Relaxed surfaces of Sr2La2O5 (Cmcm)

Miller indices refer to the conventional cell with roughly a = 3.7 Å, b = 11.7 Å, c = 15.1 Å. A slab's termination, or an adsorbate's site, needn't be the most stable one. Unless it was free, the lattice is the bulk crystal's, which may come from another functional.

A (130) slab (12 La, 30 O and 12 Sr atoms), relaxed in r2SCAN with the first 22 atoms held:
54
Lattice="7.9847 0 0 0 14.916 0 0 0 23.7157" pbc="T T F"
Sr 4.359 11.187 10.444
O 7.042 3.729 10.463
Sr 4.568 3.729 10.629
O 1.884 11.187 10.61
O 2.367 2.149 11.038
O 2.367 5.309 11.038
La 7.983 1.724 11.298
La 7.983 5.734 11.298
O 5.786 0.65 11.711
O 5.786 6.808 11.711
Sr 3.289 0 11.858
Sr 3.289 7.458 11.858
O 0.793 8.108 12.005
O 0.793 14.266 12.005
La 6.581 9.182 12.417
La 6.581 13.192 12.417
O 4.212 9.607 12.677
O 4.212 12.767 12.677
O 4.695 3.729 13.106
Sr 2.011 11.187 13.087
Sr 2.22 3.729 13.272
O 7.521 11.187 13.253
O 1.315 3.729 8.056
Sr 6.684 3.729 8.166
O 4.685 2.149 8.637
O 4.685 5.309 8.637
La 2.38 1.743 8.69
La 2.38 5.715 8.69
O 0.172 0.554 9.144
O 0.172 6.904 9.144
Sr 5.594 0 9.214
Sr 5.594 7.458 9.214
O 3.067 8.079 9.427
O 3.067 14.295 9.427
La 0.947 9.08 9.817
La 0.947 13.294 9.817
O 6.511 9.527 10.117
O 6.511 12.847 10.117
O 0.068 2.069 13.599
O 0.068 5.389 13.599
La 5.632 1.622 13.898
La 5.632 5.836 13.898
O 3.512 0.621 14.288
O 3.512 6.837 14.288
Sr 0.985 0 14.501
Sr 0.985 7.459 14.501
O 6.407 8.012 14.572
O 6.407 14.362 14.572
La 4.199 9.201 15.025
La 4.199 13.173 15.025
O 1.894 9.607 15.079
O 1.894 12.767 15.079
Sr 7.879 11.187 15.549
O 5.264 11.187 15.66

A (130) slab (12 La, 30 O and 12 Sr atoms), relaxed in r2SCAN with the first 32 atoms held:
54
Lattice="7.9847 0 0 0 14.916 0 0 0 23.7157" pbc="T T F"
O 1.315 3.729 6.806
Sr 6.684 3.729 6.916
La 2.38 1.743 7.44
O 4.685 2.149 7.387
O 4.685 5.309 7.387
La 2.38 5.715 7.44
O 0.172 0.554 7.894
O 0.172 6.904 7.894
Sr 5.594 0 7.964
Sr 5.594 7.458 7.964
O 3.067 8.079 8.177
O 3.067 14.295 8.177
La 0.947 9.08 8.567
La 0.947 13.294 8.567
O 6.511 9.527 8.867
O 6.511 12.847 8.867
O 7.042 3.729 9.213
Sr 4.359 11.187 9.194
Sr 4.568 3.729 9.379
O 1.884 11.187 9.36
O 2.367 2.149 9.788
O 2.367 5.309 9.788
La 7.983 1.724 10.048
La 7.983 5.734 10.048
O 5.786 0.65 10.461
O 5.786 6.808 10.461
Sr 3.289 0 10.608
Sr 3.289 7.458 10.608
O 0.793 8.108 10.755
O 0.793 14.266 10.755
La 6.581 9.182 11.167
La 6.581 13.192 11.167
O 4.215 9.639 11.44
O 4.215 12.735 11.44
Sr 2.076 11.187 11.778
O 7.584 11.187 11.922
Sr 2.13 3.729 11.963
O 4.621 3.729 12.061
O 0.065 2.071 12.337
O 0.065 5.387 12.337
La 5.613 1.615 12.677
La 5.613 5.844 12.677
O 3.517 0.578 13.032
O 3.517 6.88 13.032
Sr 0.989 7.463 13.247
Sr 0.989 14.911 13.247
O 6.415 8.016 13.321
O 6.415 14.358 13.321
La 4.202 9.21 13.783
O 1.903 9.609 13.817
O 1.903 12.765 13.817
La 4.202 13.164 13.783
Sr 7.92 11.187 14.245
O 5.298 11.187 14.388

A (130) slab with F added as an adsorbate (1 F, 12 La, 30 O and 12 Sr atoms, net moment 1 μB), relaxed in r2SCAN with the first 32 atoms held:
55
Lattice="7.9847 0 0 0 14.916 0 0 0 23.7157" pbc="T T F"
O 1.315 3.729 6.806
Sr 6.684 3.729 6.916
La 2.38 1.743 7.44
O 4.685 2.149 7.387
O 4.685 5.309 7.387
La 2.38 5.715 7.44
O 0.172 0.554 7.894
O 0.172 6.904 7.894
Sr 5.594 0 7.964
Sr 5.594 7.458 7.964
O 3.067 8.079 8.177
O 3.067 14.295 8.177
La 0.947 9.08 8.567
La 0.947 13.294 8.567
O 6.511 9.527 8.867
O 6.511 12.847 8.867
O 7.042 3.729 9.213
Sr 4.359 11.187 9.194
Sr 4.568 3.729 9.379
O 1.884 11.187 9.36
O 2.367 2.149 9.788
O 2.367 5.309 9.788
La 7.983 1.724 10.048
La 7.983 5.734 10.048
O 5.786 0.65 10.461
O 5.786 6.808 10.461
Sr 3.289 0 10.608
Sr 3.289 7.458 10.608
O 0.793 8.108 10.755
O 0.793 14.266 10.755
La 6.581 9.182 11.167
La 6.581 13.192 11.167
O 4.203 9.642 11.46
O 4.176 12.729 11.479
Sr 2.034 11.243 11.768
O 7.555 11.16 11.927
Sr 2.171 3.716 11.963
O 4.661 3.742 12.123
O 0.249 2.098 12.239
O 0.049 5.468 12.364
La 5.615 5.843 12.702
La 5.653 1.614 12.861
O 3.505 6.947 13.047
O 3.545 0.548 13.115
Sr 0.97 7.516 13.252
O 6.401 8.069 13.35
O 6.358 14.159 13.294
Sr 0.852 0.174 13.499
La 4.212 9.217 13.777
O 1.836 9.742 13.849
La 4.203 13.217 13.782
O 1.75 12.769 13.86
Sr 7.727 11.267 14.251
O 5.229 11.185 14.417
F 7.059 1.578 14.736

A (130) slab with F added as an adsorbate (1 F, 12 La, 30 O and 12 Sr atoms, net moment 1 μB), relaxed in r2SCAN with the first 32 atoms held:
55
Lattice="7.9847 0 0 0 14.916 0 0 0 23.7157" pbc="T T F"
O 1.315 3.729 6.806
Sr 6.684 3.729 6.916
La 2.38 1.743 7.44
O 4.685 2.149 7.387
O 4.685 5.309 7.387
La 2.38 5.715 7.44
O 0.172 0.554 7.894
O 0.172 6.904 7.894
Sr 5.594 0 7.964
Sr 5.594 7.458 7.964
O 3.067 8.079 8.177
O 3.067 14.295 8.177
La 0.947 9.08 8.567
La 0.947 13.294 8.567
O 6.511 9.527 8.867
O 6.511 12.847 8.867
O 7.042 3.729 9.213
Sr 4.359 11.187 9.194
Sr 4.568 3.729 9.379
O 1.884 11.187 9.36
O 2.367 2.149 9.788
O 2.367 5.309 9.788
La 7.983 1.724 10.048
La 7.983 5.734 10.048
O 5.786 0.65 10.461
O 5.786 6.808 10.461
Sr 3.289 0 10.608
Sr 3.289 7.458 10.608
O 0.793 8.108 10.755
O 0.793 14.266 10.755
La 6.581 9.182 11.167
La 6.581 13.192 11.167
O 4.219 9.676 11.451
O 4.206 12.74 11.476
Sr 2.053 11.136 11.76
O 7.563 11.193 11.929
O 4.629 3.712 12.151
O 7.887 5.412 12.305
O 0.024 1.993 12.41
Sr 2.016 3.796 12.418
La 5.587 1.629 12.688
La 5.583 5.842 12.691
O 3.58 7.065 12.989
O 3.492 0.486 13.08
O 6.397 14.301 13.342
Sr 0.953 14.852 13.253
O 6.426 8.104 13.392
Sr 1.047 7.206 13.455
La 4.257 9.182 13.777
La 4.234 13.176 13.784
O 1.837 9.643 13.879
O 1.835 12.609 13.862
Sr 7.757 11.078 14.252
F 1.843 5.084 14.368
O 5.283 11.203 14.415

A (130) slab with F added as an adsorbate (1 F, 12 La, 30 O and 12 Sr atoms, net moment 1 μB), relaxed in r2SCAN with the first 32 atoms held:
55
Lattice="7.9847 0 0 0 14.916 0 0 0 23.7157" pbc="T T F"
O 1.315 3.729 6.806
Sr 6.684 3.729 6.916
La 2.38 1.743 7.44
O 4.685 2.149 7.387
O 4.685 5.309 7.387
La 2.38 5.715 7.44
O 0.172 0.554 7.894
O 0.172 6.904 7.894
Sr 5.594 0 7.964
Sr 5.594 7.458 7.964
O 3.067 8.079 8.177
O 3.067 14.295 8.177
La 0.947 9.08 8.567
La 0.947 13.294 8.567
O 6.511 9.527 8.867
O 6.511 12.847 8.867
O 7.042 3.729 9.213
Sr 4.359 11.187 9.194
Sr 4.568 3.729 9.379
O 1.884 11.187 9.36
O 2.367 2.149 9.788
O 2.367 5.309 9.788
La 7.983 1.724 10.048
La 7.983 5.734 10.048
O 5.786 0.65 10.461
O 5.786 6.808 10.461
Sr 3.289 0 10.608
Sr 3.289 7.458 10.608
O 0.793 8.108 10.755
O 0.793 14.266 10.755
La 6.581 9.182 11.167
La 6.581 13.192 11.167
O 4.244 9.661 11.302
O 4.208 12.77 11.486
Sr 2.132 11.117 11.753
O 7.598 11.213 11.923
Sr 2.157 3.757 11.976
O 4.64 3.707 12.074
O 0.075 2.017 12.365
O 0.13 5.413 12.361
La 5.611 1.604 12.692
La 5.597 5.865 12.704
O 3.527 6.868 12.976
O 3.522 0.526 13.054
Sr 0.991 14.87 13.241
Sr 1.007 7.454 13.27
O 6.461 8.021 13.323
O 6.43 14.326 13.35
O 1.838 9.703 13.827
La 4.248 13.148 13.793
O 1.868 12.632 13.861
La 4.314 9.086 14.047
Sr 7.788 11.18 14.252
O 5.313 11.206 14.353
F 4.258 8.087 15.996

A (130) slab with F added as an adsorbate (1 F, 12 La, 30 O and 12 Sr atoms, net moment 1 μB), relaxed in r2SCAN with the first 32 atoms held:
55
Lattice="7.9847 0 0 0 14.916 0 0 0 23.7157" pbc="T T F"
O 1.315 3.729 6.806
Sr 6.684 3.729 6.916
La 2.38 1.743 7.44
O 4.685 2.149 7.387
O 4.685 5.309 7.387
La 2.38 5.715 7.44
O 0.172 0.554 7.894
O 0.172 6.904 7.894
Sr 5.594 0 7.964
Sr 5.594 7.458 7.964
O 3.067 8.079 8.177
O 3.067 14.295 8.177
La 0.947 9.08 8.567
La 0.947 13.294 8.567
O 6.511 9.527 8.867
O 6.511 12.847 8.867
O 7.042 3.729 9.213
Sr 4.359 11.187 9.194
Sr 4.568 3.729 9.379
O 1.884 11.187 9.36
O 2.367 2.149 9.788
O 2.367 5.309 9.788
La 7.983 1.724 10.048
La 7.983 5.734 10.048
O 5.786 0.65 10.461
O 5.786 6.808 10.461
Sr 3.289 0 10.608
Sr 3.289 7.458 10.608
O 0.793 8.108 10.755
O 0.793 14.266 10.755
La 6.581 9.182 11.167
La 6.581 13.192 11.167
O 4.205 9.637 11.476
O 4.207 12.736 11.477
Sr 2.076 11.187 11.774
Sr 2.136 3.728 11.942
O 4.581 3.729 11.855
O 7.578 11.187 11.929
O 0.107 2.032 12.345
O 0.107 5.425 12.346
La 5.614 1.781 12.806
La 5.613 5.672 12.808
O 3.524 0.545 13.072
O 3.523 6.912 13.072
Sr 0.963 7.458 13.255
Sr 0.966 14.914 13.256
O 6.419 8.063 13.36
O 6.423 14.309 13.36
La 4.263 9.146 13.782
La 4.268 13.226 13.783
O 1.84 9.685 13.854
O 1.839 12.69 13.854
F 5.858 3.727 14.295
Sr 7.77 11.188 14.253
O 5.267 11.187 14.377

A (130) slab with F added as an adsorbate (1 F, 12 La, 30 O and 12 Sr atoms, net moment 1 μB), relaxed in HSE06+D4 with the first 32 atoms held:
55
Lattice="7.9847 0 0 0 14.916 0 0 0 23.7157" pbc="T T F"
O 1.315 3.729 6.806
Sr 6.684 3.729 6.916
La 2.38 1.743 7.44
O 4.685 2.149 7.387
O 4.685 5.309 7.387
La 2.38 5.715 7.44
O 0.172 0.554 7.894
O 0.172 6.904 7.894
Sr 5.594 0 7.964
Sr 5.594 7.458 7.964
O 3.067 8.079 8.177
O 3.067 14.295 8.177
La 0.947 9.08 8.567
La 0.947 13.294 8.567
O 6.511 9.527 8.867
O 6.511 12.847 8.867
O 7.042 3.729 9.213
Sr 4.359 11.187 9.194
Sr 4.568 3.729 9.379
O 1.884 11.187 9.36
O 2.367 2.149 9.788
O 2.367 5.309 9.788
La 7.983 1.724 10.048
La 7.983 5.734 10.048
O 5.786 0.65 10.461
O 5.786 6.808 10.461
Sr 3.289 0 10.608
Sr 3.289 7.458 10.608
O 0.793 8.108 10.755
O 0.793 14.266 10.755
La 6.581 9.182 11.167
La 6.581 13.192 11.167
O 4.214 9.638 11.472
O 4.215 12.743 11.482
Sr 2.06 11.183 11.745
O 4.572 3.728 11.84
Sr 2.136 3.734 11.904
O 7.566 11.19 11.909
O 0.081 2.008 12.328
O 0.078 5.445 12.326
La 5.608 1.781 12.764
La 5.609 5.674 12.767
O 3.519 0.516 13.058
O 3.522 6.937 13.055
Sr 0.958 0.003 13.217
Sr 0.961 7.456 13.219
O 6.424 8.106 13.343
O 6.413 14.292 13.341
La 4.282 9.164 13.748
O 1.841 9.77 13.841
La 4.294 13.221 13.751
O 1.821 12.61 13.851
Sr 7.727 11.159 14.224
F 5.841 3.731 14.255
O 5.272 11.19 14.358

A (130) slab (12 La, 30 O and 12 Sr atoms), relaxed in HSE06+D4 with the first 32 atoms held:
54
Lattice="7.9847 0 0 0 14.916 0 0 0 23.7157" pbc="T T F"
O 1.315 3.729 6.806
Sr 6.684 3.729 6.916
La 2.38 1.743 7.44
O 4.685 2.149 7.387
O 4.685 5.309 7.387
La 2.38 5.715 7.44
O 0.172 0.554 7.894
O 0.172 6.904 7.894
Sr 5.594 0 7.964
Sr 5.594 7.458 7.964
O 3.067 8.079 8.177
O 3.067 14.295 8.177
La 0.947 9.08 8.567
La 0.947 13.294 8.567
O 6.511 9.527 8.867
O 6.511 12.847 8.867
O 7.042 3.729 9.213
Sr 4.359 11.187 9.194
Sr 4.568 3.729 9.379
O 1.884 11.187 9.36
O 2.367 2.149 9.788
O 2.367 5.309 9.788
La 7.983 1.724 10.048
La 7.983 5.734 10.048
O 5.786 0.65 10.461
O 5.786 6.808 10.461
Sr 3.289 0 10.608
Sr 3.289 7.458 10.608
O 0.793 8.108 10.755
O 0.793 14.266 10.755
La 6.581 9.182 11.167
La 6.581 13.192 11.167
O 4.224 9.634 11.428
O 4.224 12.74 11.428
Sr 2.065 11.187 11.759
Sr 2.149 3.729 11.931
O 7.579 11.187 11.902
O 4.622 3.729 12.052
O 0.06 2.058 12.314
O 0.06 5.4 12.314
La 5.608 1.602 12.646
La 5.608 5.856 12.646
O 3.527 0.569 13.012
O 3.527 6.889 13.012
Sr 0.988 7.467 13.22
Sr 0.988 14.907 13.22
O 6.408 8.021 13.295
O 6.408 14.353 13.295
La 4.195 9.217 13.742
La 4.195 13.158 13.742
O 1.898 9.608 13.782
O 1.898 12.766 13.782
Sr 7.926 11.187 14.207
O 5.283 11.187 14.343
